Relaxed structures: P63/mcm Ti5Si3(10-10) on Im-3m Nb(100)

3 cells of Ti5Si3(10-10) on 10 of Nb(100), with [1-210] along [02-1]; the film is strained by −1.0% and −3.8% in the plane and +1.3% along its normal. The learned potential PET-MAD placed the film on the substrate, for up to three pairs of terminations. DFT then relaxed up to 6 Å on each side of the interface, with the rest of the substrate held and the rest of the film rigid, and the same atoms of each slab alone.

The interface (70 Nb, 36 Si and 60 Ti atoms), relaxed in r2SCAN+rVV10:
166
Lattice="3.2942 6.5885 0 -13.177 6.5885 0 0 0 35.84" pbc="T T F"
Nb -3.298 3.288 6.501
Nb -0.004 3.288 6.501
Nb -9.886 6.582 6.501
Nb -6.592 6.583 6.501
Nb -3.298 6.582 6.501
Nb -0.004 6.583 6.501
Nb 3.291 6.583 6.501
Nb -9.886 9.877 6.501
Nb -6.592 9.877 6.501
Nb -3.298 9.877 6.501
Nb -1.649 1.645 7.967
Nb -8.237 4.939 7.967
Nb -4.943 4.939 7.967
Nb -1.649 4.939 7.967
Nb 1.646 4.939 7.967
Nb -11.531 8.233 7.967
Nb -8.237 8.233 7.967
Nb -4.943 8.233 7.967
Nb -1.649 8.233 7.967
Nb -8.237 11.527 7.967
Nb 0 0.001 9.627
Nb -6.588 3.295 9.627
Nb -3.294 3.295 9.627
Nb 0 3.295 9.627
Nb -9.882 6.589 9.627
Nb -6.588 6.589 9.627
Nb -3.294 6.589 9.627
Nb 0.001 6.589 9.627
Nb -9.882 9.883 9.627
Nb -6.588 9.883 9.627
Nb -1.647 1.647 11.291
Nb -8.236 4.941 11.291
Nb -4.941 4.941 11.291
Nb -1.647 4.941 11.291
Nb 1.647 4.941 11.291
Nb -11.53 8.236 11.291
Nb -8.236 8.236 11.291
Nb -4.941 8.236 11.291
Nb -1.647 8.236 11.291
Nb -8.236 11.53 11.291
Nb -0.029 3.29 12.896
Nb -3.293 3.383 12.927
Nb -9.882 6.5 12.927
Nb -13.146 6.593 12.896
Nb -3.306 6.651 12.949
Nb -0.003 6.724 12.883
Nb -9.878 9.747 12.883
Nb -6.576 9.82 12.949
Nb -6.572 3.317 12.958
Nb -6.603 6.567 12.958
Nb 1.649 4.941 14.335
Nb -1.534 5.215 14.491
Nb -8.345 11.258 14.49
Nb -1.515 1.831 14.618
Nb -8.252 4.843 14.634
Nb -4.922 5.042 14.634
Nb -8.395 8.028 14.589
Nb -11.658 8.053 14.617
Nb -1.484 8.445 14.589
Nb -4.94 8.237 14.651
Nb 0.279 3.916 16.109
Nb -10.155 12.556 16.107
Nb -2.907 3.838 16.237
Nb -10.264 6.05 16.237
Nb -3.106 6.828 16.175
Nb -6.774 9.649 16.175
Nb -6.424 3.281 16.316
Nb -6.748 6.608 16.316
Nb 0.398 7.067 16.263
Nb -10.274 9.409 16.261
Ti -8.162 4.707 17.93
Ti -5.01 5.183 17.929
Ti -0.836 2.848 18.034
Ti -12.338 7.043 18.031
Ti -3.978 2.363 18.054
Ti -9.194 7.528 18.054
Ti -4.939 8.24 18.075
Ti -0.698 5.844 18.31
Ti -9.18 10.634 18.31
Ti 1.65 4.946 18.446
Ti -2.767 7.193 18.716
Ti -7.11 9.287 18.716
Si -2.725 4.477 18.879
Si -10.447 5.414 18.879
Si 1.371 7.404 18.921
Si -11.25 9.075 18.918
Si -6.312 3.187 18.966
Si -6.859 6.704 18.966
Si -0.104 4.19 20.273
Si -4.589 6.421 20.286
Si -0.928 7.763 20.35
Si -8.949 8.717 20.349
Si -5.288 10.058 20.287
Si -9.773 12.29 20.272
Ti 0.003 1.651 20.607
Ti -2.219 2.701 20.716
Ti -4.428 3.787 20.688
Ti -8.743 6.104 20.687
Ti -10.953 7.19 20.715
Ti -6.586 4.946 20.79
Ti -2.122 5.712 21.205
Ti -7.755 10.768 21.205
Ti 0.977 6.259 21.278
Ti -6.479 8.012 21.284
Ti -3.398 8.468 21.285
Ti -10.854 10.22 21.277
Si -1.413 1.482 22.843
Ti -0.272 3.902 22.846
Si -11.758 8.409 22.843
Ti -9.605 12.577 22.846
Si -5.814 3.673 22.874
Si -2.971 3.986 22.854
Si -10.2 5.905 22.853
Ti -4.653 6.096 22.853
Si -7.357 6.218 22.874
Ti -0.834 8.151 22.873
Ti -9.042 8.329 22.873
Ti -5.224 10.384 22.854
Ti -2.058 5.763 24.491
Ti 0.968 6.325 24.491
Ti -6.451 7.959 24.491
Ti -3.425 8.521 24.491
Ti -10.843 10.155 24.491
Ti -7.817 10.717 24.491
Ti 0.002 1.651 25.003
Ti -2.193 2.75 25.001
Ti -4.39 3.847 25.003
Ti -6.585 4.946 25.001
Ti -8.783 6.043 25.003
Ti -10.977 7.142 25.001
Si -0.094 4.203 25.419
Si -4.486 6.399 25.419
Si -0.996 7.882 25.42
Si -8.878 8.595 25.419
Si -5.389 10.078 25.42
Si -9.781 12.275 25.42
Si -1.735 0.922 26.788
Si -6.127 3.118 26.788
Si -2.652 4.574 26.786
Si -10.52 5.314 26.788
Si -7.044 6.771 26.786
Si -11.436 8.967 26.786
Ti 1.65 4.944 27.212
Ti -0.545 6.043 27.213
Ti -2.742 7.14 27.212
Ti -4.938 8.239 27.213
Ti -7.134 9.336 27.212
Ti -9.33 10.435 27.213
Ti -3.713 2.452 27.778
Ti -0.672 3.045 27.774
Ti -8.106 4.648 27.778
Ti -5.065 5.241 27.774
Ti -12.498 6.844 27.778
Ti -9.457 7.437 27.774
Ti -2.497 4.887 29.24
Ti -6.89 7.083 29.24
Ti 1.404 7.199 29.241
Ti -11.282 9.279 29.24
Ti -2.988 9.395 29.241
Ti -7.381 11.591 29.241
Si 0.218 4.829 29.396
Si -4.174 7.025 29.396
Si -1.312 7.259 29.398
Si -8.567 9.221 29.396
Si -5.705 9.456 29.398
Si -10.097 11.652 29.398

The strained slab of P63/mcm Ti5Si3(10-10) alone (36 Si and 60 Ti atoms), relaxed in r2SCAN+rVV10:
96
Lattice="3.2942 6.5885 0 -13.177 6.5885 0 0 0 25.6" pbc="T T F"
Ti -3.737 2.409 7.143
Ti -0.648 3.093 7.144
Ti -8.129 4.605 7.143
Ti -5.04 5.29 7.144
Ti -12.522 6.801 7.143
Ti -9.432 7.486 7.144
Ti 1.651 4.947 7.528
Ti -0.545 6.045 7.526
Ti -2.741 7.144 7.528
Ti -4.937 8.241 7.526
Ti -7.134 9.34 7.527
Ti -9.329 10.437 7.526
Si -1.739 0.914 7.924
Si -6.131 3.111 7.923
Si -2.646 4.588 7.923
Si -10.524 5.307 7.924
Si -7.038 6.784 7.923
Si -11.431 8.98 7.922
Si -0.08 4.232 9.37
Si -4.472 6.428 9.37
Si -1.01 7.859 9.37
Si -8.864 8.625 9.37
Si -5.403 10.055 9.37
Si -9.795 12.251 9.37
Ti 0.004 1.653 9.724
Ti -2.192 2.752 9.725
Ti -4.388 3.849 9.724
Ti -6.585 4.948 9.724
Ti -8.781 6.046 9.724
Ti -10.977 7.144 9.725
Ti -2.059 5.764 10.307
Ti 0.969 6.327 10.308
Ti -6.451 7.96 10.307
Ti -3.423 8.524 10.307
Ti -10.844 10.156 10.307
Ti -7.816 10.72 10.308
Si -1.438 1.512 11.9
Si -5.831 3.708 11.9
Ti -0.248 3.896 11.899
Si -2.946 3.991 11.9
Si -10.223 5.905 11.9
Ti -4.64 6.092 11.899
Si -7.338 6.187 11.9
Ti -0.842 8.195 11.899
Ti -9.032 8.289 11.899
Si -11.731 8.383 11.9
Ti -5.235 10.391 11.899
Ti -9.627 12.588 11.899
Ti -2.057 5.765 13.533
Ti 0.969 6.327 13.534
Ti -6.45 7.961 13.533
Ti -3.424 8.523 13.534
Ti -10.842 10.157 13.533
Ti -7.816 10.719 13.534
Ti 0.003 1.653 14.045
Ti -2.192 2.752 14.044
Ti -4.389 3.849 14.045
Ti -6.584 4.948 14.044
Ti -8.781 6.045 14.045
Ti -10.976 7.144 14.044
Si -0.093 4.205 14.461
Si -4.485 6.402 14.461
Si -0.996 7.885 14.462
Si -8.877 8.598 14.461
Si -5.388 10.081 14.462
Si -9.78 12.277 14.462
Si -1.734 0.924 15.83
Si -6.126 3.12 15.83
Si -2.651 4.577 15.828
Si -10.518 5.316 15.83
Si -7.043 6.773 15.828
Si -11.435 8.969 15.828
Ti 1.651 4.946 16.254
Ti -0.544 6.045 16.255
Ti -2.741 7.142 16.254
Ti -4.936 8.241 16.255
Ti -7.133 9.338 16.254
Ti -9.329 10.437 16.255
Ti -3.712 2.454 16.82
Ti -0.672 3.047 16.816
Ti -8.105 4.651 16.82
Ti -5.064 5.243 16.816
Ti -12.497 6.847 16.82
Ti -9.456 7.439 16.816
Ti -2.496 4.889 18.282
Ti -6.889 7.085 18.282
Ti 1.405 7.201 18.283
Ti -11.281 9.281 18.282
Ti -2.987 9.397 18.283
Ti -7.38 11.593 18.283
Si 0.219 4.831 18.438
Si -4.173 7.027 18.438
Si -1.311 7.261 18.44
Si -8.566 9.223 18.438
Si -5.704 9.458 18.44
Si -10.096 11.654 18.44

The interface (70 Nb, 36 Si and 60 Ti atoms), relaxed in r2SCAN+rVV10:
166
Lattice="3.2942 6.5885 0 -13.177 6.5885 0 0 0 38.4" pbc="T T F"
Nb -3.298 3.288 7.668
Nb -0.004 3.288 7.668
Nb -9.886 6.582 7.668
Nb -6.592 6.583 7.668
Nb -3.298 6.582 7.668
Nb -0.004 6.583 7.668
Nb 3.291 6.583 7.668
Nb -9.886 9.877 7.668
Nb -6.592 9.877 7.668
Nb -3.298 9.877 7.668
Nb -1.649 1.645 9.134
Nb -8.237 4.939 9.134
Nb -4.943 4.939 9.134
Nb -1.649 4.939 9.134
Nb 1.646 4.939 9.134
Nb -11.531 8.233 9.134
Nb -8.237 8.233 9.134
Nb -4.943 8.233 9.134
Nb -1.649 8.233 9.134
Nb -8.237 11.527 9.134
Nb 0 0.001 10.794
Nb -6.588 3.295 10.794
Nb -3.294 3.295 10.794
Nb 0 3.295 10.794
Nb -9.882 6.589 10.794
Nb -6.588 6.589 10.794
Nb -3.294 6.589 10.794
Nb 0.001 6.589 10.794
Nb -9.882 9.883 10.794
Nb -6.588 9.883 10.794
Nb -1.647 1.647 12.458
Nb -8.236 4.941 12.458
Nb -4.941 4.941 12.458
Nb -1.647 4.941 12.458
Nb 1.647 4.941 12.458
Nb -11.53 8.236 12.458
Nb -8.236 8.236 12.458
Nb -4.941 8.236 12.458
Nb -1.647 8.236 12.458
Nb -8.236 11.53 12.458
Nb -0.001 3.249 14.043
Nb 0 6.635 14.042
Nb -6.607 3.345 14.138
Nb -3.314 3.372 14.059
Nb -9.865 6.539 14.138
Nb -6.563 6.62 14.142
Nb -3.294 6.687 14.128
Nb -9.884 9.786 14.128
Nb -6.616 9.852 14.143
Nb -9.864 13.1 14.059
Nb -1.649 1.65 15.556
Nb 1.612 4.82 15.655
Nb -1.615 5.067 15.654
Nb -11.608 8.064 15.716
Nb -1.572 8.412 15.716
Nb -8.237 4.943 15.793
Nb -4.805 5.163 15.76
Nb -8.375 11.313 15.761
Nb -8.28 8.131 15.87
Nb -4.899 8.344 15.87
Nb -0.146 3.22 17.141
Nb 0.145 6.673 17.142
Nb -3.046 3.574 17.216
Nb 3.042 6.319 17.216
Nb -6.361 3.556 17.302
Nb -10.114 6.334 17.301
Nb -6.361 6.667 17.53
Nb -6.82 9.809 17.531
Nb -2.919 6.974 17.623
Nb -10.26 9.506 17.624
Si -8.414 7.721 18.902
Si -4.766 8.762 18.903
Si -4.29 5.208 18.954
Si -8.89 11.276 18.953
Ti -8.239 4.948 19.247
Ti -1.649 1.654 19.259
Ti -4.094 2.599 19.417
Si 0.682 3.178 19.432
Si -0.686 6.718 19.432
Ti -12.383 7.297 19.418
Ti -1.681 4.501 19.702
Ti 1.677 5.395 19.702
Ti -6.193 3.784 19.892
Ti -10.283 6.117 19.892
Ti -6.006 6.842 20.245
Ti -7.177 9.643 20.247
Ti -3.021 7.224 20.401
Ti -10.159 9.261 20.401
Si -0.854 0.428 21.591
Si -2.446 2.881 21.591
Ti -4.196 4.947 21.72
Ti -8.495 7.298 21.737
Ti -4.688 9.188 21.737
Ti -8.987 11.54 21.721
Ti 0.267 2.888 21.817
Si -9.507 4.757 21.788
Si -6.97 5.142 21.789
Ti -0.273 7.01 21.817
Si -11.248 7.416 21.777
Si -1.934 9.071 21.777
Ti -1.542 4.673 23.309
Ti 1.536 5.226 23.309
Ti -5.908 6.87 23.349
Ti -7.275 9.617 23.349
Ti -2.881 7.406 23.412
Ti -10.302 9.081 23.413
Ti -1.65 1.655 23.826
Ti -3.822 2.752 23.88
Ti -6.031 3.84 23.853
Ti -10.446 6.058 23.853
Ti -12.655 7.146 23.88
Ti -8.239 4.949 23.954
Si 0.45 3.115 24.301
Si -3.942 5.311 24.301
Si -0.456 6.784 24.302
Si -8.335 7.507 24.301
Si -4.848 8.98 24.302
Si -9.241 11.176 24.302
Si -2.104 3.49 25.697
Si -6.496 5.686 25.697
Si 2.099 6.409 25.698
Si -10.889 7.882 25.697
Si -2.293 8.605 25.698
Si -6.686 10.801 25.698
Ti -0.003 4.95 26.095
Ti -2.199 6.047 26.092
Ti -4.396 7.146 26.095
Ti -6.591 8.243 26.092
Ti -8.788 9.342 26.095
Ti -10.983 10.44 26.092
Ti -0.135 1.941 26.622
Ti -4.528 4.137 26.622
Ti -8.92 6.333 26.622
Ti 0.129 7.958 26.622
Ti -4.264 10.155 26.622
Ti -8.656 12.351 26.622
Ti -1.976 3.743 28.213
Ti -6.369 5.939 28.213
Ti 1.97 6.155 28.212
Ti -10.761 8.135 28.213
Ti -2.422 8.351 28.212
Ti -6.814 10.547 28.212
Si 0.752 3.708 28.27
Si -3.64 5.904 28.27
Si -0.758 6.19 28.268
Si -8.033 8.101 28.27
Si -5.15 8.386 28.268
Si -9.542 10.583 28.268
Ti -0.127 1.961 29.935
Ti -4.52 4.157 29.935
Ti -8.912 6.353 29.935
Ti 0.119 7.943 29.928
Ti -4.273 10.139 29.928
Ti -8.665 12.335 29.928
Ti -0.009 4.95 30.45
Ti -4.402 7.146 30.45
Ti -8.794 9.342 30.45
Ti -2.197 6.047 30.456
Ti -6.589 8.243 30.456
Ti -10.981 10.439 30.456
Si -2.107 3.496 30.792
Si -6.499 5.692 30.792
Si 2.091 6.406 30.789
Si -10.892 7.889 30.792
Si -2.301 8.602 30.789
Si -6.693 10.798 30.789

The strained slab of P63/mcm Ti5Si3(10-10) alone (36 Si and 60 Ti atoms), relaxed in r2SCAN+rVV10:
96
Lattice="3.2942 6.5885 0 -13.177 6.5885 0 0 0 25.6" pbc="T T F"
Si 0.45 3.117 7
Si -3.942 5.313 7
Si -0.46 6.788 6.999
Si -8.334 7.51 7
Si -4.852 8.984 6.999
Si -9.244 11.18 6.999
Ti -1.652 1.659 7.348
Ti -3.848 2.756 7.347
Ti -6.044 3.855 7.348
Ti -8.24 4.953 7.347
Ti -10.437 6.051 7.348
Ti -12.633 7.149 7.347
Ti -1.517 4.674 7.916
Ti 1.508 5.231 7.915
Ti -5.909 6.87 7.916
Ti -2.885 7.427 7.915
Ti -10.301 9.066 7.916
Ti -7.277 9.623 7.915
Si -2.399 2.911 9.518
Si -6.791 5.107 9.518
Si 2.389 6.994 9.517
Si -11.183 7.303 9.518
Si -2.003 9.19 9.517
Si -6.395 11.386 9.517
Ti 0.293 2.805 9.573
Ti -4.099 5.001 9.573
Ti -0.303 7.1 9.573
Ti -8.491 7.197 9.573
Ti -4.696 9.296 9.573
Ti -9.088 11.492 9.573
Ti -1.517 4.676 11.155
Ti 1.507 5.229 11.155
Ti -5.909 6.872 11.155
Ti -2.885 7.425 11.155
Ti -10.302 9.068 11.155
Ti -7.278 9.622 11.155
Ti -1.652 1.658 11.681
Ti -3.848 2.756 11.682
Ti -6.044 3.854 11.681
Ti -8.241 4.952 11.682
Ti -10.437 6.05 11.681
Ti -12.633 7.148 11.682
Si 0.448 3.118 12.103
Si -3.944 5.314 12.103
Si -0.458 6.787 12.104
Si -8.336 7.51 12.103
Si -4.85 8.983 12.104
Si -9.242 11.179 12.104
Si -2.106 3.493 13.499
Si -6.498 5.689 13.499
Si 2.097 6.412 13.5
Si -10.891 7.885 13.499
Si -2.295 8.608 13.5
Si -6.688 10.804 13.5
Ti -0.005 4.953 13.897
Ti -2.201 6.05 13.895
Ti -4.398 7.149 13.897
Ti -6.593 8.246 13.895
Ti -8.79 9.345 13.897
Ti -10.985 10.443 13.895
Ti -0.137 1.944 14.424
Ti -4.53 4.14 14.424
Ti -8.922 6.336 14.424
Ti 0.127 7.961 14.424
Ti -4.266 10.158 14.424
Ti -8.658 12.354 14.424
Ti -1.978 3.746 16.015
Ti -6.37 5.942 16.015
Ti 1.968 6.157 16.014
Ti -10.763 8.138 16.015
Ti -2.424 8.354 16.014
Ti -6.816 10.55 16.014
Si 0.75 3.711 16.072
Si -3.642 5.907 16.072
Si -0.76 6.193 16.07
Si -8.035 8.104 16.072
Si -5.152 8.39 16.07
Si -9.544 10.586 16.07
Ti -0.129 1.964 17.737
Ti -4.522 4.16 17.737
Ti -8.914 6.356 17.737
Ti 0.118 7.946 17.73
Ti -4.275 10.142 17.73
Ti -8.667 12.338 17.73
Ti -0.011 4.953 18.252
Ti -2.199 6.05 18.258
Ti -4.403 7.149 18.252
Ti -6.591 8.246 18.258
Ti -8.796 9.346 18.252
Ti -10.983 10.442 18.258
Si -2.109 3.499 18.594
Si -6.501 5.695 18.594
Si 2.09 6.409 18.591
Si -10.894 7.892 18.594
Si -2.303 8.605 18.591
Si -6.695 10.801 18.591

The interface (70 Nb, 36 Si and 60 Ti atoms), relaxed in r2SCAN+rVV10:
166
Lattice="3.2942 6.5885 0 -13.177 6.5885 0 0 0 35.84" pbc="T T F"
Nb -3.298 3.288 6.537
Nb -0.004 3.288 6.537
Nb -9.886 6.582 6.537
Nb -6.592 6.583 6.537
Nb -3.298 6.582 6.537
Nb -0.004 6.583 6.537
Nb 3.291 6.583 6.537
Nb -9.886 9.877 6.537
Nb -6.592 9.877 6.537
Nb -3.298 9.877 6.537
Nb -1.649 1.645 8.003
Nb -8.237 4.939 8.003
Nb -4.943 4.939 8.003
Nb -1.649 4.939 8.003
Nb 1.646 4.939 8.003
Nb -11.531 8.233 8.003
Nb -8.237 8.233 8.003
Nb -4.943 8.233 8.003
Nb -1.649 8.233 8.003
Nb -8.237 11.527 8.003
Nb 0 0.001 9.663
Nb -6.588 3.295 9.663
Nb -3.294 3.295 9.663
Nb 0 3.295 9.663
Nb -9.882 6.589 9.663
Nb -6.588 6.589 9.663
Nb -3.294 6.589 9.663
Nb 0.001 6.589 9.663
Nb -9.882 9.883 9.663
Nb -6.588 9.883 9.663
Nb -1.647 1.647 11.327
Nb -8.236 4.941 11.327
Nb -4.941 4.941 11.327
Nb -1.647 4.941 11.327
Nb 1.647 4.941 11.327
Nb -11.53 8.236 11.327
Nb -8.236 8.236 11.327
Nb -4.941 8.236 11.327
Nb -1.647 8.236 11.327
Nb -8.236 11.53 11.327
Nb -3.322 3.182 12.925
Nb -6.558 3.408 12.934
Nb 0 6.456 12.938
Nb -3.295 6.587 12.931
Nb -6.586 6.715 12.938
Nb -0.019 3.179 12.973
Nb -9.88 6.624 12.981
Nb -9.885 9.879 12.954
Nb -6.569 9.991 12.972
Nb -9.888 13.132 12.983
Nb -4.854 4.985 14.546
Nb -1.722 8.2 14.529
Nb -1.855 4.602 14.585
Nb 1.595 4.763 14.632
Nb -8.185 8.398 14.622
Nb -4.743 8.56 14.58
Nb -1.837 1.326 14.651
Nb -8.047 5.249 14.651
Nb -11.591 8.175 14.661
Nb -8.177 11.572 14.66
Nb -0.398 5.986 16.066
Nb -3.284 6.612 16.137
Nb -6.201 7.177 16.069
Nb -9.88 9.869 16.16
Nb -0.501 2.807 16.275
Nb -6.096 10.35 16.274
Nb -9.868 6.714 16.378
Nb -9.896 13.028 16.38
Nb -3.764 2.473 16.647
Nb -6.134 4.059 16.62
Ti -2.842 4.492 18.082
Ti -7.627 6.167 18.119
Si -4.945 6.209 18.094
Si -1.641 6.931 18.113
Ti 1.037 6.978 18.12
Si -8.955 8.47 18.072
Ti -11.762 8.652 18.093
Ti -3.755 8.668 18.095
Ti -8.007 11.088 18.094
Si -10.816 11.266 18.067
Si -0.16 4.447 18.174
Si -6.44 8.715 18.175
Ti -1.188 2.547 19.667
Ti -10.049 6.826 19.733
Ti -5.407 10.605 19.672
Ti -9.723 12.911 19.732
Ti -5.658 4.561 19.769
Ti -0.936 8.588 19.778
Ti -3.298 6.575 20.141
Ti -9.886 9.868 20.141
Ti 1.141 4.422 20.31
Ti -1.07 5.547 20.284
Ti -5.524 7.6 20.277
Ti -7.735 8.727 20.313
Si -3.161 4.07 20.676
Si -7.631 6.152 20.671
Si 1.039 6.997 20.671
Si -11.977 8.439 20.665
Si -3.435 9.081 20.681
Si -7.796 11.299 20.666
Si -0.644 3.659 22.048
Si -5.014 5.811 22.049
Si -5.949 9.488 22.048
Si -1.582 7.338 22.052
Si -9.469 8.036 22.056
Si -10.304 11.701 22.056
Ti -0.539 1.104 22.461
Ti -2.741 2.204 22.457
Ti -4.944 3.281 22.45
Ti -7.148 4.357 22.458
Ti -9.35 5.457 22.46
Ti -11.533 6.574 22.454
Ti -2.596 5.215 23.012
Ti 0.418 5.775 22.984
Ti -7.013 7.374 22.985
Ti -3.999 7.933 23.012
Ti -11.397 9.606 23.001
Ti -8.375 10.131 23
Ti -0.799 3.328 24.613
Si -3.5 3.428 24.612
Ti -5.192 5.524 24.613
Si -7.893 5.624 24.612
Si 1.296 7.524 24.612
Ti -1.402 7.624 24.613
Ti -9.584 7.72 24.613
Si -12.285 7.821 24.612
Si -3.096 9.72 24.612
Ti -5.795 9.82 24.613
Si -7.488 11.916 24.612
Ti -10.187 12.017 24.613
Ti -2.614 5.196 26.2
Ti 0.41 5.75 26.198
Ti -7.006 7.393 26.2
Ti -3.982 7.947 26.198
Ti -11.398 9.589 26.2
Ti -8.374 10.143 26.198
Ti -0.553 1.082 26.78
Ti -2.748 2.182 26.778
Ti -4.945 3.278 26.78
Ti -7.141 4.378 26.778
Ti -9.338 5.474 26.78
Ti -11.533 6.574 26.778
Si -0.64 3.653 27.137
Si -5.033 5.849 27.137
Si -1.561 7.296 27.138
Si -9.425 8.045 27.137
Si -5.953 9.492 27.138
Si -10.346 11.688 27.138
Si -3.201 4.018 28.598
Si -7.594 6.214 28.598
Si 0.996 6.926 28.593
Si -11.986 8.411 28.598
Si -3.396 9.122 28.593
Si -7.789 11.319 28.593
Ti 1.094 4.375 28.932
Ti -1.101 5.474 28.933
Ti -3.298 6.572 28.932
Ti -5.494 7.67 28.933
Ti -7.691 8.768 28.932
Ti -9.886 9.867 28.933
Ti -1.219 2.493 29.36
Ti -5.612 4.689 29.36
Ti -10.004 6.885 29.36
Ti -0.987 8.451 29.365
Ti -5.379 10.647 29.365
Ti -9.772 12.843 29.365

The strained slab of P63/mcm Ti5Si3(10-10) alone (36 Si and 60 Ti atoms), relaxed in r2SCAN+rVV10:
96
Lattice="3.2942 6.5885 0 -13.177 6.5885 0 0 0 25.6" pbc="T T F"
Si -0.377 4.271 7.14
Si -4.77 6.467 7.14
Si -1.835 6.664 7.14
Si -9.163 8.666 7.14
Si -6.229 8.861 7.14
Si -10.619 11.054 7.141
Ti -3.078 4.314 7.286
Ti -7.47 6.512 7.285
Ti 0.865 6.621 7.285
Ti -11.863 8.705 7.286
Ti -3.528 8.817 7.285
Ti -7.919 11.015 7.285
Ti -1.238 2.47 8.771
Ti -5.631 4.666 8.771
Ti -10.023 6.862 8.771
Ti -0.974 8.465 8.771
Ti -5.367 10.662 8.771
Ti -9.759 12.857 8.77
Ti 1.09 4.369 9.306
Ti -1.106 5.468 9.33
Ti -3.303 6.566 9.305
Ti -5.499 7.664 9.33
Ti -7.695 8.762 9.306
Ti -9.891 9.86 9.332
Si -3.217 4.003 9.759
Si -7.61 6.199 9.758
Si 1.005 6.932 9.758
Si -12.002 8.395 9.759
Si -3.388 9.128 9.758
Si -7.78 11.325 9.758
Si -0.647 3.626 11.124
Si -5.039 5.822 11.124
Si -1.566 7.309 11.124
Si -9.432 8.018 11.124
Si -5.958 9.505 11.123
Si -10.351 11.702 11.124
Ti -0.558 1.075 11.54
Ti -2.754 2.173 11.538
Ti -4.95 3.271 11.54
Ti -7.146 4.37 11.538
Ti -9.342 5.468 11.54
Ti -11.538 6.566 11.539
Ti -2.611 5.197 12.082
Ti 0.398 5.738 12.08
Ti -7.003 7.393 12.082
Ti -3.994 7.934 12.08
Ti -11.396 9.589 12.082
Ti -8.386 10.131 12.08
Ti -0.805 3.319 13.69
Si -3.506 3.42 13.689
Ti -5.197 5.515 13.69
Si -7.898 5.616 13.689
Si 1.291 7.515 13.69
Ti -1.408 7.615 13.69
Ti -9.59 7.711 13.69
Si -12.29 7.812 13.689
Si -3.101 9.712 13.69
Ti -5.8 9.812 13.69
Si -7.494 11.908 13.69
Ti -10.192 12.008 13.69
Ti -2.619 5.188 15.278
Ti 0.405 5.742 15.275
Ti -7.011 7.384 15.278
Ti -3.987 7.938 15.275
Ti -11.403 9.58 15.278
Ti -8.38 10.134 15.275
Ti -0.558 1.073 15.857
Ti -2.754 2.173 15.855
Ti -4.951 3.269 15.857
Ti -7.146 4.369 15.855
Ti -9.343 5.465 15.857
Ti -11.538 6.565 15.855
Si -0.646 3.644 16.214
Si -5.038 5.84 16.214
Si -1.566 7.287 16.215
Si -9.431 8.036 16.214
Si -5.959 9.483 16.215
Si -10.351 11.68 16.215
Si -3.207 4.01 17.675
Si -7.599 6.206 17.675
Si 0.99 6.918 17.67
Si -11.991 8.402 17.675
Si -3.402 9.114 17.67
Si -7.794 11.31 17.67
Ti 1.089 4.367 18.009
Ti -1.107 5.465 18.01
Ti -3.304 6.563 18.009
Ti -5.499 7.662 18.01
Ti -7.696 8.759 18.009
Ti -9.891 9.858 18.01
Ti -1.225 2.484 18.438
Ti -5.617 4.681 18.438
Ti -10.009 6.877 18.438
Ti -0.993 8.442 18.442
Ti -5.385 10.638 18.442
Ti -9.777 12.835 18.442
